Relaxed surfaces of Ca2BiVO6 (Cmc21)

Miller indices refer to the conventional cell with roughly a = 8.9 Å, b = 11.8 Å, c = 5.5 Å. A slab's termination, or an adsorbate's site, needn't be the most stable one. Unless it was free, the lattice is the bulk crystal's, which may come from another functional.

A (010) slab (4 Bi, 8 Ca, 24 O and 4 V atoms), relaxed in r2SCAN+rVV10:
40
Lattice="5.5366 0 0 0 8.8275 0 0 0 26.7549" pbc="T T F"
O 3.722 1.412 7.776
O 3.722 7.415 7.776
O 1.284 0 8.352
V 3.015 0 8.357
Ca 5.463 1.589 9.272
Bi 2.784 4.414 9.298
Ca 5.463 7.238 9.272
O 3.678 0 10.014
O 1.391 3.067 10.319
O 1.391 5.76 10.319
O 4.143 3.092 10.392
O 4.143 5.736 10.392
O 0.897 0 11.086
Bi 5.521 4.414 11.461
Ca 2.768 1.693 11.632
Ca 2.768 7.135 11.632
V 0.256 0 12.679
O 4.079 0 12.733
O 0.954 1.387 13.393
O 3.722 3.026 13.362
O 3.722 5.801 13.362
O 0.954 7.44 13.393
O 1.311 4.414 14.022
V 3.025 4.414 14.076
Ca 5.536 2.721 15.123
Ca 5.536 6.106 15.123
Bi 2.752 0 15.294
O 3.665 4.414 15.669
O 1.375 1.322 16.363
O 4.159 1.346 16.436
O 1.375 7.505 16.363
O 4.159 7.481 16.436
O 0.909 4.414 16.741
Bi 0.016 0 17.457
Ca 2.695 2.824 17.483
Ca 2.695 6.003 17.483
V 0.247 4.414 18.398
O 4.052 4.414 18.403
O 0.953 3.002 18.979
O 0.953 5.826 18.979

A (010) slab (4 Bi, 8 Ca, 24 O and 4 V atoms), relaxed in r2SCAN+rVV10:
40
Lattice="5.5366 0 0 0 8.8275 0 0 0 26.7282" pbc="T T F"
Bi 1.11 0 6.375
O 2.176 1.468 7.1
O 2.176 7.359 7.1
O 1.102 4.414 8.187
Ca 2.495 2.635 8.905
Ca 2.495 6.193 8.905
O 3.937 4.414 9.196
V 0.101 4.414 9.538
O 0.655 3.032 10.386
O 0.655 5.796 10.386
O 3.525 1.412 10.52
O 3.525 7.415 10.52
O 1.155 0 11.145
V 2.859 0 11.216
Ca 5.371 1.698 12.105
Ca 5.371 7.13 12.105
Bi 2.558 4.414 12.303
O 3.509 0 12.809
O 3.997 3.073 13.345
O 3.997 5.754 13.345
O 1.229 3.073 13.383
O 1.229 5.754 13.383
O 0.74 0 13.919
Bi 5.326 4.414 14.426
Ca 2.602 1.698 14.624
Ca 2.602 7.13 14.624
V 0.091 0 15.512
O 3.924 0 15.583
O 0.756 1.412 16.208
O 0.756 7.415 16.208
O 3.423 3.032 16.343
O 3.423 5.796 16.343
V 2.869 4.414 17.19
O 1.168 4.414 17.533
Ca 5.263 2.635 17.823
Ca 5.263 6.193 17.823
O 3.87 4.414 18.541
O 4.945 1.468 19.628
O 4.945 7.359 19.628
Bi 3.878 0 20.353

A (010) slab (6 Bi, 12 Ca, 36 O and 6 V atoms), relaxed in r2SCAN+rVV10 with the first 28 atoms held:
60
Lattice="5.5366 0 0 0 8.8275 0 0 0 32.6589" pbc="T T F"
V 0.258 0 12.591
O 4.079 0 12.619
O 0.93 1.381 13.341
O 0.93 7.446 13.341
O 3.698 3.032 13.414
O 3.698 5.795 13.414
O 1.311 4.414 14.136
V 3.026 4.414 14.163
Ca 0.004 2.685 15.081
Ca 0.004 6.142 15.081
Bi 2.697 0 15.249
O 3.715 4.414 15.735
O 4.137 1.35 16.28
O 4.137 7.477 16.28
O 1.369 1.35 16.379
O 1.369 7.477 16.379
O 0.947 4.414 16.924
Bi 5.465 0 17.41
Ca 2.772 2.685 17.578
Ca 2.772 6.142 17.578
V 0.258 4.414 18.495
O 4.079 4.414 18.523
O 0.93 3.032 19.245
O 0.93 5.795 19.245
O 3.698 1.381 19.318
O 3.698 7.446 19.318
O 1.311 0 20.04
V 3.026 0 20.067
O 3.737 1.416 7.732
O 3.737 7.412 7.732
O 1.298 0 8.307
V 3.03 0 8.31
Ca 5.472 1.589 9.232
Ca 5.472 7.238 9.232
Bi 2.797 4.414 9.291
O 3.698 0 9.958
O 1.398 3.072 10.304
O 1.398 5.756 10.304
O 4.16 3.093 10.392
O 4.16 5.735 10.392
O 0.931 0 11.018
Bi 5.534 4.414 11.455
Ca 2.777 1.707 11.626
Ca 2.777 7.121 11.626
Ca 0.009 1.707 21.033
Ca 0.009 7.121 21.033
Bi 2.766 4.414 21.204
O 3.7 0 21.641
O 1.392 3.093 22.267
O 1.392 5.735 22.267
O 4.166 3.072 22.355
O 4.166 5.756 22.355
O 0.93 0 22.701
Ca 2.704 1.589 23.427
Bi 0.028 4.414 23.368
Ca 2.704 7.238 23.427
V 0.262 0 24.349
O 4.066 0 24.352
O 0.969 1.416 24.927
O 0.969 7.412 24.927
